Computed properties of Nb3W3Ge2Si (P-62m)

This crystal was modelled from Ti3Mo3Ge2Si (P-62m; itself a constructed crystal) by replacing Mo by W, then replacing Ti by Nb.

Method
r2SCAN: meta-GGA DFT (our DFT code), gave the structure
HSE06: hybrid DFT (our DFT code), relaxed for itself
PBEsol: plane-wave DFT (our DFT code), relaxed for itself

Computing times, on virtual CPUs of a shared AMD EPYC server
Method | k-points | One run
r2SCAN (our DFT code) | 5×5×9 | 36 s on 1 CPU
PBEsol (our DFT code) | 5×5×9 | 26 s on 1 CPU
SCAN (GPAW) | 5×5×9 | not given
rMS-RPBEl (VASP) | 5×5×9 | not given
HSE06 (our DFT code) | 5×5×9 | 54 s on 6 CPUs
PBEsol+DMFT (w2dynamics) | 12×6×6 | not given
One run is the wall time to compute the 9-atom cell from scratch, at fixed geometry with those k-points, plus any analysis of its bands, orbitals and charges, which differs between methods. DMFT's k-points and times are for primitive cells, which can have fewer atoms, and one run covers its bands and all the iterations of its loop.

HSE06 tends to make a metal's bands too wide and its moments too large, so a GGA is often nearer to measurement. The density of states is a broadened average over interpolated bands, and can be 20% or more from the value at the Fermi level itself.

Structure
data_Nb3W3Ge2Si
_symmetry_space_group_name_H-M 'P-62m'
_symmetry_Int_Tables_number 189
_cell_length_a 7.011
_cell_length_b 7.011
_cell_length_c 3.333
_cell_angle_alpha 90
_cell_angle_beta 90
_cell_angle_gamma 120
loop_
_atom_site_label
_atom_site_fract_x
_atom_site_fract_y
_atom_site_fract_z
Si1 0 0 0
Nb1 0 0.396 0
Ge1 0.3333 0.6667 0.5
W1 0 0.7444 0.5

Properties
Formation energy (eV/atom): r2SCAN gives −0.354, HSE06 gives −0.399, PBEsol gives −0.377
Volume per atom (Å³): r2SCAN gives 15.76, HSE06 gives 15.61, PBEsol gives 15.53
Bulk modulus (GPa): HSE06 gives 244, PBEsol gives 237
Density of states at E_F (states/eV per atom): r2SCAN gives 0.33, HSE06 gives 0.24, PBEsol gives 0.38
Shear modulus (GPa): HSE06 gives 124, PBEsol gives 115
Debye temperature from elasticity (K): HSE06 gives 429, PBEsol gives 414

It has no band gap in r2SCAN, and the states at the Fermi level are mainly W d and Nb d. It has none in HSE06 either. Dynamical mean-field theory (PBEsol+DMFT in w2dynamics; U = 3 eV and J = 0.48 eV on Nb d) describes the paramagnet at 600 K. Such results depend on U and J. The paramagnet is a Fermi liquid. It has a mass enhancement of 1.0 and no large unscreened d moment.

Stability
At 0 K, r2SCAN finds no imaginary vibration at the zone centre, though the machine-learned potential MACE-MPA-0 finds it unstable, with imaginary vibration in a supercell of 18 atoms (down to 39i cm⁻¹).